Relaxed structures: HfS2 on SnSe2

In the stack, the two sheets are strained by up to about 3% to share a cell.

The stack (Hf13S26Se24Sn12), relaxed in r2SCAN+rVV10:
75
Lattice="13.1575 0 0 6.5787 11.3947 0 0 0 23.4459" pbc="T T F"
Se 2.193 0 6.993
Se 8.771 0.001 6.993
Se 5.483 1.899 6.993
Se 12.06 1.899 6.993
Se 2.193 3.798 6.994
Se 8.771 3.798 6.993
Se 5.483 5.697 6.993
Se 12.06 5.697 6.994
Se 8.772 7.596 6.993
Se 15.351 7.596 6.994
Se 5.483 9.496 6.993
Se 12.061 9.497 6.994
Sn 0 0.001 8.576
Sn 6.58 0.001 8.578
Sn 3.291 1.899 8.577
Sn 9.867 1.9 8.578
Sn 6.579 3.798 8.578
Sn 13.157 3.799 8.578
Sn 3.29 5.697 8.58
Sn 9.867 5.697 8.579
Sn 6.578 7.595 8.577
Sn 13.158 7.597 8.58
Sn 9.869 9.495 8.576
Sn 16.447 9.497 8.578
Se 4.385 0.006 10.164
Se 7.674 1.899 10.169
Se 14.248 1.901 10.162
Se 4.385 3.8 10.168
Se 10.963 3.797 10.168
Se 7.68 5.697 10.166
Se 14.253 5.698 10.169
Se 4.388 7.592 10.165
Se 10.968 7.599 10.166
Se 7.678 9.496 10.158
Se 14.254 9.495 10.168
Se 17.541 11.39 10.163
S 11.447 0.758 13.584
S 1.832 1.629 13.585
S 5.372 2.505 13.577
S 8.913 3.385 13.576
S 12.458 4.261 13.576
S 15.999 5.137 13.576
S 6.38 6.015 13.579
S 9.922 6.888 13.58
S 13.466 7.765 13.575
S 17.008 8.647 13.581
S 7.392 9.52 13.591
S 10.936 10.392 13.583
S 14.48 11.274 13.576
Hf 0.31 0.17 15.01
Hf 3.852 1.047 15.009
Hf 7.395 1.923 15.009
Hf 10.937 2.8 15.009
Hf 14.479 3.676 15.008
Hf 4.864 4.553 15.008
Hf 8.407 5.429 15.009
Hf 11.95 6.306 15.008
Hf 15.492 7.182 15.007
Hf 5.877 8.059 15.009
Hf 9.419 8.936 15.009
Hf 12.961 9.811 15.008
Hf 16.504 10.688 15.009
S 5.876 0.461 16.438
S 9.419 1.34 16.437
S 12.962 2.214 16.438
S 3.349 3.092 16.437
S 6.887 3.967 16.437
S 10.431 4.844 16.437
S 13.972 5.722 16.439
S 4.358 6.598 16.437
S 7.901 7.472 16.437
S 11.445 8.35 16.438
S 14.985 9.226 16.437
S 18.527 10.105 16.437
S 8.914 10.981 16.438
